Relaxed point defects in K3SmI6 (P21/c)

Each is one defect in a periodic cell, named by the atoms that it adds and removes. Nearby atoms may have rearranged, and its site needn't be the most stable one. Unless it was free, the lattice is the bulk crystal's, which may come from another functional.

Sm in place of one K atom (I36K17Sm7, charge +2), relaxed in r2SCAN+rVV10:
60
Lattice="7.9903 9.0123 0.0321 8.2527 0 11.982 7.728 -9.0123 -11.9179" pbc="T T T"
K 7.68 -5.294 -9.238
I 10.811 -3.94 -9.087
K 12.421 -0.887 -9.105
I 16.644 0.402 -8.676
I 6.824 -2.748 -6.801
I 14.458 -2.691 -6.623
I 12.978 1.332 -6.278
K 11.694 -4.625 -5.924
Sm 15.745 -0.043 -5.807
I 8.908 -6.358 -4.961
I 10.474 -1.481 -4.996
I 9.398 2.523 -4.953
I 18.241 -1.512 -4.935
Sm 11.576 0.886 -3.218
I 6.779 -0.345 -3.101
K 19.647 1.036 -2.955
K 8.161 -3.523 -2.931
I 14.423 -0.413 -2.924
I 13.067 3.657 -2.937
I 13.081 -4.783 -2.829
K 16.32 -3.581 -2.726
I 9.713 2.51 -1.088
I 10.908 -1.423 -1.027
I 10.747 6.966 -1.02
I 18.959 -1.752 -0.745
I 17.5 3.153 -0.711
I 17.466 -6.019 -0.566
Sm 12.054 -4.316 0.002
Sm 11.986 4.359 0.004
Sm 4.124 4.499 -0.023
K 16.241 0.106 0.107
K 7.943 -0.107 0.179
I 6.534 -3.114 0.522
I 6.802 5.834 0.685
I 14.566 -2.763 0.802
I 5.224 1.773 0.905
I 13.342 1.757 0.899
I 13.285 -6.939 0.988
I 10.723 -3.656 2.687
I 10.754 4.839 2.724
K 4.247 -0.966 2.929
K 15.73 3.59 2.891
K 12.489 -0.759 3.215
I 9.277 0.609 3.197
I 17.43 0.521 3.312
K 7.471 3.562 3.271
I 14.824 6.325 4.998
I 5.409 1.382 5.302
I 13.726 1.704 5.319
K 12.149 -4.434 5.728
Sm 8.082 -0.026 5.963
Sm 16.097 -0.018 6.021
K 11.966 4.578 5.953
I 10.688 -1.525 6.67
I 9.226 2.69 6.918
I 14.997 8.445 8.826
K 11.718 0.907 8.988
K 16.495 5.331 9.005
I 13.292 4.012 9.076
K 16.252 8.972 11.931

One K vacancy (I72K35Sm12, charge -1), relaxed in r2SCAN+rVV10:
119
Lattice="-8.2527 9.0123 -11.982 -8.2527 -9.0123 -11.982 -15.7183 9.0123 11.8859" pbc="T T T"
I -15.478 0.237 -20.975
I -18.973 1.498 -18.786
Sm -16.373 -0.011 -18.088
K -12.374 -4.494 -17.961
I -13.796 -1.481 -17.254
I -15.167 2.687 -17.177
I -17.49 -0.425 -15.201
K -12.739 0.961 -14.972
K -23.954 5.505 -15.002
K -15.896 5.456 -15.012
I -11.132 -4.836 -14.857
I -19.113 4.088 -14.863
I -11.126 4.051 -14.851
I -13.474 -1.813 -12.852
I -21.466 7.221 -12.879
I -13.466 7.208 -12.911
I -22.813 3.014 -12.811
I -14.799 3.029 -12.733
I -29.544 7.239 -12.691
Sm -12.23 -4.545 -12.001
K -16.24 0.009 -12.041
K -8.259 0.005 -11.97
Sm -20.244 4.513 -12.031
Sm -12.182 4.556 -12.005
K -16.214 9.021 -11.998
I -25.652 6.014 -11.275
I -17.676 6.023 -11.267
I -9.625 6.06 -11.348
I -9.689 -2.984 -11.222
I -19.033 1.808 -11.189
I -11.054 1.813 -11.14
K -8.55 -5.596 -9.178
I -13.367 -4.074 -9.172
I -21.367 4.952 -9.199
I -13.334 5.056 -9.187
K -11.551 8.111 -9.197
K -16.501 3.543 -9.083
K -8.618 3.579 -9.075
K -27.914 8.054 -9.103
K -19.819 -0.972 -9.035
K -11.786 -0.973 -9.02
K -24.577 3.529 -9.033
K -19.799 8.053 -9.043
I -14.997 0.411 -8.854
I -22.97 9.515 -8.89
I -6.984 0.475 -8.828
I -14.886 9.447 -8.846
I -25.327 6.353 -6.965
I -17.341 -2.719 -6.893
I -9.279 -2.722 -6.911
I -18.678 1.531 -6.888
I -17.3 6.336 -6.939
I -18.655 10.529 -6.851
I -10.697 1.494 -6.776
I -9.343 6.252 -6.825
I -26.705 10.506 -6.85
Sm -24.119 9.039 -6.065
K -12.093 -4.483 -6.038
K -4.133 -4.497 -5.996
Sm -16.167 0.001 -6.026
Sm -8.114 -0.006 -6.006
K -20.077 4.536 -6.044
K -12.156 4.51 -6.033
Sm -16.089 9.029 -6.042
K -20.151 13.505 -6.039
I -22.877 2.776 -5.257
I -21.534 7.548 -5.299
I -13.589 -1.497 -5.239
I -5.532 -1.479 -5.219
I -14.939 2.7 -5.158
I -13.574 7.499 -5.182
I -14.901 11.738 -5.171
I -22.959 11.757 -5.152
I -6.893 2.676 -5.115
I -9.254 -0.46 -3.176
I -17.348 -0.415 -3.214
I -25.239 8.552 -3.239
I -17.281 8.59 -3.225
K -7.651 5.5 -3.054
K -12.44 0.974 -3.048
K -4.312 0.985 -2.977
K -23.602 5.454 -3.013
K -15.736 5.478 -2.995
K -20.477 10.015 -3.034
K -12.42 9.993 -3.038
K -20.681 0.918 -2.872
I -18.912 3.979 -2.889
I -10.86 4.073 -2.882
I -18.88 13.108 -2.897
K -23.692 14.627 -2.883
I -21.187 7.224 -0.931
I -13.212 7.217 -0.887
I -14.56 3.004 -0.822
I -6.579 3.018 -0.805
I -22.556 12.023 -0.824
I -22.616 2.971 -0.734
K -16.013 0.01 -0.062
Sm -20.063 4.477 -0.069
Sm -11.991 4.513 -0.056
K -16.004 9.021 -0.054
Sm -20.007 13.584 -0.063
I -2.7 1.798 0.632
I -17.44 6.001 0.658
I -9.426 6.013 0.73
I -18.767 1.826 0.828
I -10.781 1.798 0.789
I -18.759 10.851 0.783
I -13.119 4.926 2.78
I -21.129 4.991 2.771
I -21.086 13.877 2.8
K -8.298 3.516 2.916
K -16.35 3.58 2.936
K -19.486 8.071 2.902
I -14.755 9.444 3.118
I -17.07 6.346 5.104
I -18.435 10.511 5.19
Sm -15.855 9.042 6.01
I -13.262 7.527 6.714
I -16.754 8.792 8.896

Te in place of one I atom (I35K18Sm6Te, charge -1), relaxed in r2SCAN+rVV10:
60
Lattice="7.9903 9.0123 0.0321 8.2527 0 11.982 7.728 -9.0123 -11.9179" pbc="T T T"
I 10.68 -4.194 -9.072
K 7.361 -5.333 -8.867
K 12.076 -0.985 -8.866
I 16.97 0.503 -8.765
I 14.673 -2.733 -6.84
Te 6.707 -2.749 -6.667
I 13.318 1.516 -6.739
Sm 7.848 -0.176 -6.041
K 11.878 -4.488 -5.884
Sm 15.835 -0.023 -5.945
I 10.618 -1.405 -5.373
I 9.175 -6.425 -5.092
I 18.394 -1.532 -5.104
K 8.171 -3.51 -3.38
I 14.617 -0.441 -3.145
I 7.095 -0.21 -3.008
K 11.327 1.014 -3.049
I 13.202 -5.112 -2.811
K 16.271 -3.513 -2.818
K 19.492 0.888 -2.842
I 13.053 4.009 -2.715
I 10.765 -1.91 -1.106
I 2.769 -1.817 -0.881
I 17.345 3.062 -0.849
I 17.462 -6.06 -0.715
I 18.675 -1.822 -0.685
I 9.372 2.99 -0.655
Sm 11.946 -4.527 -0.046
K 15.856 0.093 0.003
K 15.956 -8.996 0.051
Sm 11.951 4.499 0.099
K 8.166 -0.142 0.201
I 14.526 -3.007 0.688
I 5.295 1.772 0.743
I 6.537 6.038 0.771
I 6.519 -3.037 0.888
I 21.124 1.792 0.933
I 13.137 1.849 1.1
I 10.838 -3.986 2.768
K 7.63 3.518 2.923
I 10.721 5.089 2.866
K 4.421 -0.891 2.965
I 17.182 0.49 3.097
K 12.652 -1.045 3.265
I 9.418 0.53 3.282
K 15.696 3.572 3.277
I 5.596 1.543 5.189
I 14.823 6.415 5.16
I 13.537 1.533 5.414
K 12.049 4.506 5.945
K 12.168 -4.49 5.979
Sm 8.146 0.036 6.044
I 17.336 2.773 6.724
I 10.663 -1.525 6.8
I 9.342 2.693 6.997
K 12.043 0.918 8.935
I 14.951 8.501 8.866
K 16.603 5.391 8.964
I 13.325 4.187 9.113
Sm 12.256 4.49 11.977

Te in place of one I atom (I35K18Sm6Te, charge +1), relaxed in r2SCAN+rVV10:
60
Lattice="7.9903 9.0123 0.0321 8.2527 0 11.982 7.728 -9.0123 -11.9179" pbc="T T T"
I 10.84 -4.087 -8.989
K 12.441 -0.986 -8.944
I 17.084 0.351 -8.659
K 7.708 -5.539 -8.463
I 14.785 -2.739 -6.762
I 13.317 1.412 -6.505
Sm 15.951 -0.045 -5.826
K 11.762 4.44 -5.833
K 12.01 -4.414 -5.694
I 10.275 -1.582 -5.058
I 9.13 -6.293 -5.018
I 18.549 -1.448 -5.025
I 9.039 2.503 -4.782
I 6.182 -1.585 -4.325
K 16.512 -3.624 -3.116
I 14.81 -0.604 -3.019
K 11.659 0.805 -2.916
K 19.646 1.064 -2.839
I 13.269 3.793 -2.799
K 8.483 -3.729 -2.683
I 13.243 -4.771 -2.438
I 2.842 -1.846 -1.193
I 17.326 -5.914 -0.657
I 18.755 -1.76 -0.733
I 9.434 3.027 -0.737
I 10.853 -1.76 -0.588
K 7.857 0.069 -0.478
I 17.616 2.92 -0.45
Sm 12.012 4.523 -0.094
Sm 19.949 -4.479 0.05
K 0.16 -0.003 0.067
K 15.928 -0.044 0.112
Sm 12.055 -4.458 0.384
I 6.619 -2.938 0.532
I 6.617 5.997 0.604
I 5.171 1.792 0.721
I 13.191 1.848 0.91
I 13.487 -7.014 1.226
I 14.574 -2.836 1.701
I 10.872 5.106 2.696
K 15.618 3.63 2.842
K 4.665 -0.911 2.926
I 8.612 0.264 2.91
K 7.649 3.574 2.919
I 10.706 -3.907 3.045
I 17.534 0.582 3.078
K 11.913 -0.556 3.175
Te 14.542 -2.41 4.754
I 13.705 1.737 5.201
I 14.852 6.217 5.234
I 5.356 1.536 5.313
Sm 16.239 0.07 5.704
Sm 7.914 -0.005 5.917
K 11.996 4.569 5.862
I 10.546 -1.425 6.524
I 9.259 2.705 6.535
K 11.513 1.033 8.799
I 7.116 -0.288 8.872
K 16.382 5.483 8.998
I 13.192 4.059 9.066

Te in place of one I atom (I35K18Sm6Te, atomic moments summing to 0.6 μB), relaxed in r2SCAN+rVV10:
60
Lattice="7.9903 9.0123 0.0321 8.2527 0 11.982 7.728 -9.0123 -11.9179" pbc="T T T"
I 10.797 -4.176 -8.987
K 12.201 -0.992 -8.824
K 7.6 -5.532 -8.699
I 17.056 0.355 -8.727
I 14.754 -2.75 -6.795
I 13.348 1.452 -6.573
Sm 15.934 -0.052 -5.894
K 11.99 -4.472 -5.731
I 10.44 -1.517 -5.185
I 9.151 -6.347 -5.053
I 18.521 -1.472 -5.068
I 9.113 2.619 -5.019
I 6.537 -0.813 -3.392
I 14.739 -0.582 -3.099
K 16.453 -3.594 -3.039
K 11.611 0.961 -3.002
K 8.413 -3.67 -2.859
I 13.107 4.077 -2.863
K 19.572 0.977 -2.81
I 13.253 -4.948 -2.548
I 2.752 -1.776 -0.975
I 10.847 -1.81 -0.84
I 9.384 3.044 -0.767
I 17.373 -5.957 -0.673
I 18.688 -1.785 -0.697
I 17.511 2.931 -0.567
K 7.935 -0.013 -0.321
Sm 11.958 4.554 -0.045
K 15.975 -8.961 0.073
Sm 19.964 -4.479 0.071
K 15.844 -0.032 0.05
Sm 12.01 -4.464 0.24
I 6.583 -3.007 0.68
I 5.215 1.794 0.718
I 6.555 6.054 0.718
I 13.11 1.839 0.889
I 21.272 1.906 1.204
I 14.491 -2.929 1.297
I 10.822 5.056 2.773
I 10.618 -3.884 2.895
K 4.594 -0.932 2.913
K 7.632 3.545 2.888
I 8.949 0.353 2.984
K 15.58 3.519 2.966
I 17.27 0.452 3.124
K 12.207 -0.773 3.242
Te 14.79 -2.631 4.998
I 5.504 1.533 5.213
I 14.898 6.28 5.173
I 13.615 1.644 5.295
Sm 8.071 0.004 5.922
Sm 16.135 -0.044 5.918
K 20.059 4.473 5.939
K 12.068 4.561 5.906
I 10.682 -1.448 6.652
I 9.345 2.694 6.717
I 7.047 -0.389 8.801
K 11.796 1.017 8.907
K 16.536 5.472 8.914
I 13.267 4.174 9.106

Te in place of one I atom (I35K18Sm6Te, charge +3), loosely relaxed in r2SCAN+rVV10:
60
Lattice="7.9903 9.0123 0.0321 8.2527 0 11.982 7.728 -9.0123 -11.9179" pbc="T T T"
I 11.093 -3.976 -9.008
I 9.626 -7.893 -8.412
I 14.532 -1.8 -8.014
I 13.95 2.471 -6.632
I 10.283 1.374 -6.289
Sm 15.97 -0.004 -6.109
I 12.929 -7.688 -5.974
K 13.037 -4.206 -5.955
Te 8.005 -4.608 -5.831
Sm 7.826 -0.241 -5.772
K 4.193 -3.577 -5.019
I 10.015 -2.478 -5.031
I 18.162 -1.58 -4.866
I 9.293 -6.677 -4.288
I 14.05 -1.006 -3.886
I 6.525 -0.941 -3.207
K 11.207 0.607 -2.894
K 16.082 -3.661 -2.715
I 12.663 -4.986 -2.623
I 13.412 3.26 -2.486
K 20.305 0.502 -2.411
K 8.342 -3.913 -2.109
I 2.9 -2.28 -1.813
I 9.371 2.967 -0.956
K 15.181 0.44 -0.858
I 17.305 -6.023 -0.569
I 10.611 -1.897 -0.455
I 18.251 -1.641 -0.52
K 7.793 0.054 -0.219
Sm 19.781 -4.315 -0.066
Sm 11.935 4.46 -0.009
I 6.398 6.259 0.035
I 17.547 2.686 0.15
Sm 12.109 -4.586 0.34
I 5.094 1.941 0.493
I 14.482 -2.697 0.552
K 8.778 8.61 0.653
I 6.448 -2.927 0.755
I 13.667 -7.191 0.891
I 13.121 2.106 1.555
K 7.581 3.894 2.38
I 10.547 5.775 2.406
K 16.061 -5.141 2.508
K 19.748 -0.519 2.548
K 11.708 -0.781 2.756
I 8.458 0.573 3.005
K 4.948 -0.636 3.097
K 16.03 3.971 3.121
I 11.408 -4.187 3.322
I 14.866 -2.326 4.426
K 11.888 4.601 5.449
I 14.3 2.007 5.537
I 15.023 6.469 5.548
Sm 8.071 0.383 6.058
I 11.011 -0.544 6.154
I 8.715 3.435 6.175
I 12.658 4.4 8.845
K 15.984 5.5 8.895
I 7.98 0.055 9.068
K 11.674 1.087 9.159

Te in place of one I atom (I35K18Sm6Te, charge +2, atomic moments summing to 0.6 μB), loosely relaxed in r2SCAN+rVV10:
60
Lattice="7.9903 9.0123 0.0321 8.2527 0 11.982 7.728 -9.0123 -11.9179" pbc="T T T"
K 12.56 -0.959 -8.974
I 10.882 -4.015 -8.937
K 7.826 -5.641 -8.66
I 17.184 0.277 -8.587
I 14.749 -2.692 -6.75
I 13.381 1.497 -6.535
Sm 15.971 -0.04 -5.776
K 12.052 -4.46 -5.69
K 11.654 4.473 -5.75
I 9.159 -6.283 -5.016
I 10.338 -1.615 -4.951
I 18.538 -1.551 -5.021
I 8.884 2.612 -4.746
I 6.228 -1.534 -4.318
K 16.543 -3.647 -3.106
I 14.837 -0.609 -2.978
K 19.747 1.006 -2.892
K 11.719 0.831 -2.826
I 13.308 3.821 -2.837
K 8.491 -3.774 -2.644
I 13.256 -4.759 -2.441
I 2.84 -1.915 -1.337
I 18.83 -1.701 -0.704
I 9.472 2.973 -0.749
I 10.832 -1.781 -0.557
K 7.731 0.096 -0.576
I 17.178 -5.778 -0.434
I 17.64 2.877 -0.445
Sm 12.026 4.528 -0.131
Sm 19.908 -4.457 0.087
K 15.997 -0.057 0.139
K 0.295 -0.061 0.177
Sm 12.047 -4.51 0.354
I 6.628 -2.945 0.522
I 6.632 5.958 0.568
I 5.041 1.779 0.701
I 13.253 1.857 0.841
I 13.528 -7.026 1.181
I 14.556 -2.751 1.806
I 10.874 5.13 2.644
K 11.583 -0.545 2.782
K 15.66 3.623 2.823
I 8.332 0.226 2.866
K 4.764 -0.946 2.969
K 7.627 3.607 2.951
I 10.769 -3.969 3.065
I 17.653 0.588 3.13
Te 14.433 -2.147 4.755
I 13.745 1.393 4.952
I 5.302 1.44 5.444
I 14.942 6.137 5.405
Sm 16.467 0.121 5.791
K 12.058 4.437 5.762
Sm 7.927 -0.01 5.919
I 10.662 -1.254 6.345
I 9.192 2.776 6.378
I 7.37 -0.131 8.94
K 11.073 1.11 8.933
I 12.976 4.015 9.055
K 16.172 5.487 9.132
